Relaxed structures: F-43m GaAs(110) on Fm-3m Ba2MgWO6(110)

2 cells of GaAs(110) on 1 of Ba2MgWO6(110), with [001] along [1-10]; the film is strained by +1.1% and +1.1% in the plane and −0.4% along its normal. The learned potential PET-MAD placed the film on the substrate, for up to three pairs of terminations. DFT then relaxed up to 6 Å on each side of the interface, with the rest of the substrate held and the rest of the film rigid, and the same atoms of each slab alone.

The interface (24 As, 14 Ba, 24 Ga, 7 Mg, 42 O and 7 W atoms), relaxed in r2SCAN+rVV10:
118
Lattice="5.7104 0 0 0 8.0757 0 0 0 57.6" pbc="T T F"
O 1.409 4.038 6.891
O 4.299 4.038 6.891
W 5.709 4.04 7.994
O 5.707 2.029 8.141
O 5.709 6.047 8.138
Ba 2.855 2.199 8.176
Ba 2.856 5.879 8.178
Mg 5.709 0.002 8.467
O 1.367 4.038 9.548
O 4.342 4.039 9.547
O 1.541 8.074 9.617
O 4.168 8.073 9.616
W 2.856 0.001 11.048
O 2.855 1.92 11.028
Ba 0.001 2.101 10.988
Mg 2.855 4.038 11.004
Ba 0 5.977 10.99
O 2.853 6.156 11.031
O 1.49 0 12.386
O 4.22 0 12.386
O 1.365 4.038 12.511
O 4.346 4.038 12.511
Mg 0 0 13.876
Ba 2.855 2.019 13.876
O 0 2.108 13.876
W 0 4.038 13.876
O 0 5.968 13.876
Ba 2.855 6.057 13.876
O 1.365 4.038 15.241
O 4.346 4.038 15.241
O 1.49 0 15.366
O 4.22 0 15.366
W 2.855 0 16.731
O 2.855 1.93 16.731
Ba 0 2.019 16.731
Mg 2.855 4.038 16.731
Ba 0 6.057 16.731
O 2.855 6.146 16.731
O 1.49 0 18.096
O 4.22 0 18.096
O 1.365 4.038 18.221
O 4.346 4.038 18.221
Mg 0 0 19.586
Ba 2.855 2.019 19.586
O 0 2.108 19.586
W 0 4.038 19.586
O 0 5.968 19.586
Ba 2.855 6.057 19.586
O 1.365 4.038 20.951
O 4.346 4.038 20.951
O 1.479 0 21.112
O 4.224 0 21.101
W 2.857 0.001 22.428
O 2.853 1.921 22.434
O 2.853 6.156 22.434
Ba 5.704 2.088 22.478
Mg 2.851 4.038 22.469
Ba 5.704 5.988 22.478
O 4.194 0.001 23.85
O 1.549 0.001 23.87
O 1.32 4.038 23.887
O 4.296 4.038 23.983
Mg 0.017 0.001 25.053
Ba 2.877 2.129 25.286
O 5.697 2.058 25.295
Ba 2.877 5.949 25.285
O 5.697 6.02 25.292
W 0.048 4.039 25.428
O 1.472 4.04 26.491
O 4.426 4.041 26.75
As 2.564 1.929 28.536
As 2.566 6.168 28.534
Ga 3.845 4.047 28.595
Ga 3.81 0.011 29.218
As 5.524 4.05 30.473
Ga 1.269 2.07 30.596
Ga 1.269 6.03 30.594
As 5.642 0.012 30.722
Ga 4.164 4.051 32.55
Ga 4.089 0.012 32.636
As 2.708 2.056 32.592
As 2.707 6.044 32.592
As 5.567 0.012 34.58
Ga 1.274 2.03 34.58
As 5.567 4.05 34.58
Ga 1.274 6.068 34.58
Ga 4.129 0.011 36.568
As 2.712 2.031 36.568
Ga 4.129 4.049 36.568
As 2.712 6.069 36.568
As 5.567 0.012 38.557
Ga 1.274 2.03 38.557
As 5.567 4.05 38.557
Ga 1.274 6.068 38.557
Ga 4.129 0.011 40.545
As 2.712 2.031 40.545
Ga 4.129 4.049 40.545
As 2.712 6.069 40.545
As 5.567 0.012 42.534
Ga 1.274 2.03 42.534
As 5.567 4.05 42.534
Ga 1.274 6.068 42.534
Ga 4.129 0.011 44.523
As 2.712 2.031 44.523
Ga 4.129 4.049 44.523
As 2.712 6.069 44.523
As 5.543 0.011 46.524
Ga 1.26 2.03 46.495
As 5.543 4.049 46.524
Ga 1.26 6.068 46.495
As 2.723 2.027 48.485
As 2.723 6.065 48.485
Ga 4.142 0.008 48.577
Ga 4.142 4.046 48.577
Ga 0.869 2.024 50.047
Ga 0.869 6.062 50.047
As 5.393 0.004 50.711
As 5.393 4.042 50.711

The strained slab of F-43m GaAs(110) alone (24 As and 24 Ga atoms), relaxed in r2SCAN+rVV10:
48
Lattice="5.7104 0 0 0 8.0757 0 0 0 35.84" pbc="T T F"
As 2.519 2.031 6.762
As 2.52 6.069 6.761
Ga 3.706 0.013 7.422
Ga 3.707 4.051 7.422
Ga 1.27 2.036 8.895
Ga 1.271 6.073 8.895
As 5.561 0.016 8.983
As 5.561 4.055 8.984
As 2.675 2.039 10.947
As 2.675 6.076 10.948
Ga 4.101 0.02 10.975
Ga 4.102 4.057 10.975
As 5.551 0.02 12.948
Ga 1.258 2.038 12.948
As 5.551 4.058 12.948
Ga 1.258 6.076 12.948
Ga 4.113 0.019 14.936
As 2.696 2.039 14.936
Ga 4.113 4.057 14.936
As 2.696 6.077 14.936
As 5.551 0.02 16.925
Ga 1.258 2.038 16.925
As 5.551 4.058 16.925
Ga 1.258 6.076 16.925
Ga 4.113 0.019 18.914
As 2.696 2.039 18.913
Ga 4.113 4.057 18.914
As 2.696 6.077 18.913
As 5.551 0.02 20.902
Ga 1.258 2.038 20.902
As 5.551 4.058 20.902
Ga 1.258 6.076 20.902
Ga 4.113 0.019 22.891
As 2.696 2.039 22.891
Ga 4.113 4.057 22.891
As 2.696 6.077 22.891
As 5.527 0.019 24.892
Ga 1.244 2.038 24.863
As 5.527 4.057 24.892
Ga 1.244 6.076 24.863
Ga 4.126 0.017 26.945
As 2.707 2.035 26.854
Ga 4.126 4.054 26.945
As 2.707 6.073 26.854
Ga 0.853 2.032 28.415
Ga 0.853 6.07 28.415
As 5.377 0.012 29.079
As 5.377 4.05 29.079
